Relaxed crystal structures

AuSeO3 (P-1), relaxed in optB86b-vdW:
{"group": "P-1", "cell": {"a": 4.524, "b": 4.853, "c": 7.359, "alpha": 80.53, "beta": 79.45, "gamma": 86.94}, "sites": [["Au", "1a", 0, 0, 0], ["Au", "1b", 0, 0, 0.5], ["Se", "2i", 0.4598, 0.6073, 0.2484], ["O", "2i", 0.18, 0.6303, 0.1062], ["O", "2i", 0.262, 0.6628, 0.4617], ["O", "2i", 0.3901, 0.0548, 0.8184]]}

La3O3(OH)Se (R-3m), relaxed in optB86b-vdW:
{"group": "R-3m", "cell": {"a": 4.032, "c": 66.898}, "sites": [["La", "6c", 0, 0, 0.3562], ["La", "6c", 0, 0, 0.7515], ["La", "6c", 0, 0, 0.4636], ["Se", "6c", 0, 0, 0.0538], ["O", "6c", 0, 0, 0.68], ["O", "6c", 0, 0, 0.4278], ["O", "6c", 0, 0, 0.7872], ["O", "6c", 0, 0, 0.1493], ["H", "6c", 0, 0, 0.1638]]}

SrLaO(OH)Se (R-3m), relaxed in optB86b-vdW:
{"group": "R-3m", "cell": {"a": 4.08, "c": 46.907}, "sites": [["La", "6c", 0, 0, 0.6989], ["Sr", "6c", 0, 0, 0.4504], ["Se", "6c", 0, 0, 0.0761], ["O", "6c", 0, 0, 0.3523], ["O", "6c", 0, 0, 0.8067], ["H", "6c", 0, 0, 0.8275]]}

Y3O3(OH)Se (R-3m), relaxed in optB86b-vdW:
{"group": "R-3m", "cell": {"a": 3.776, "c": 63.954}, "sites": [["Y", "6c", 0, 0, 0.3558], ["Y", "6c", 0, 0, 0.7516], ["Y", "6c", 0, 0, 0.4629], ["Se", "6c", 0, 0, 0.0537], ["O", "6c", 0, 0, 0.6801], ["O", "6c", 0, 0, 0.4274], ["O", "6c", 0, 0, 0.7871], ["O", "6c", 0, 0, 0.149], ["H", "6c", 0, 0, 0.1643]]}

Lu3O3(OH)Se (R-3m), relaxed in optB86b-vdW:
{"group": "R-3m", "cell": {"a": 3.695, "c": 63.445}, "sites": [["Lu", "6c", 0, 0, 0.3556], ["Lu", "6c", 0, 0, 0.7506], ["Lu", "6c", 0, 0, 0.4616], ["Se", "6c", 0, 0, 0.0531], ["O", "6c", 0, 0, 0.68], ["O", "6c", 0, 0, 0.4263], ["O", "6c", 0, 0, 0.7859], ["O", "6c", 0, 0, 0.148], ["H", "6c", 0, 0, 0.1634]]}

Lu2YO3(OH)Se (R-3m), relaxed in optB86b-vdW:
{"group": "R-3m", "cell": {"a": 3.721, "c": 63.823}, "sites": [["Lu", "6c", 0, 0, 0.3554], ["Lu", "6c", 0, 0, 0.7498], ["Y", "6c", 0, 0, 0.461], ["Se", "6c", 0, 0, 0.0526], ["O", "6c", 0, 0, 0.6799], ["O", "6c", 0, 0, 0.4252], ["O", "6c", 0, 0, 0.7849], ["O", "6c", 0, 0, 0.1478], ["H", "6c", 0, 0, 0.1631]]}

Y2ScO3(OH)Se (R-3m), relaxed in r2SCAN+rVV10:
{"group": "R-3m", "cell": {"a": 3.699, "c": 62.84}, "sites": [["Y", "6c", 0, 0, 0.3567], ["Y", "6c", 0, 0, 0.7539], ["Sc", "6c", 0, 0, 0.4637], ["Se", "6c", 0, 0, 0.0553], ["O", "6c", 0, 0, 0.6804], ["O", "6c", 0, 0, 0.4304], ["O", "6c", 0, 0, 0.7895], ["O", "6c", 0, 0, 0.1486], ["H", "6c", 0, 0, 0.164]]}

LaY2O3(OH)Se (R-3m), relaxed in optB86b-vdW:
{"group": "R-3m", "cell": {"a": 3.87, "c": 65.082}, "sites": [["Y", "6c", 0, 0, 0.355], ["Y", "6c", 0, 0, 0.7485], ["La", "6c", 0, 0, 0.461], ["Se", "6c", 0, 0, 0.0518], ["O", "6c", 0, 0, 0.6798], ["O", "6c", 0, 0, 0.4237], ["O", "6c", 0, 0, 0.7834], ["O", "6c", 0, 0, 0.1484], ["H", "6c", 0, 0, 0.1634]]}

LaY2O3(OH)Se (R-3m), relaxed in r2SCAN+rVV10:
{"group": "R-3m", "cell": {"a": 3.873, "c": 64.928}, "sites": [["Y", "6c", 0, 0, 0.355], ["Y", "6c", 0, 0, 0.7486], ["La", "6c", 0, 0, 0.4612], ["Se", "6c", 0, 0, 0.0518], ["O", "6c", 0, 0, 0.6797], ["O", "6c", 0, 0, 0.4239], ["O", "6c", 0, 0, 0.7836], ["O", "6c", 0, 0, 0.1486], ["H", "6c", 0, 0, 0.1635]]}

LaLuYO3(OH)Se (R-3m), relaxed in optB86b-vdW:
{"group": "R-3m", "cell": {"a": 3.847, "c": 64.849}, "sites": [["Y", "6c", 0, 0, 0.3551], ["Lu", "6c", 0, 0, 0.7483], ["La", "6c", 0, 0, 0.4605], ["Se", "6c", 0, 0, 0.0522], ["O", "6c", 0, 0, 0.6798], ["O", "6c", 0, 0, 0.4231], ["O", "6c", 0, 0, 0.7826], ["O", "6c", 0, 0, 0.1482], ["H", "6c", 0, 0, 0.1632]]}

Y3O3SeF (R-3m), relaxed in r2SCAN+rVV10:
{"group": "R-3m", "cell": {"a": 3.775, "c": 62.332}, "sites": [["Y", "6c", 0, 0, 0.3564], ["Y", "6c", 0, 0, 0.7535], ["Y", "6c", 0, 0, 0.4657], ["Se", "6c", 0, 0, 0.0549], ["O", "6c", 0, 0, 0.6804], ["O", "6c", 0, 0, 0.4295], ["O", "6c", 0, 0, 0.7898], ["F", "6c", 0, 0, 0.1497]]}

Y3O3(OH)Se (C2), relaxed in optB86b-vdW:
{"group": "C2", "cell": {"a": 6.538, "b": 3.78, "c": 21.585, "beta": 97.64}, "sites": [["Y", "4c", 0.6968, 0, 0.0674], ["Y", "4c", 0.779, 0, 0.255], ["Y", "4c", 0.5029, 0.0003, 0.3887], ["Se", "4c", 0.0712, 0.0001, 0.1612], ["O", "4c", 0.3513, 0, 0.0406], ["O", "4c", 0.4572, 0, 0.282], ["O", "4c", 0.8264, -0.0009, 0.3616], ["O", "4c", 0.2083, -0.0281, 0.4483], ["H", "4c", 0.2133, 0.1004, 0.4882]]}
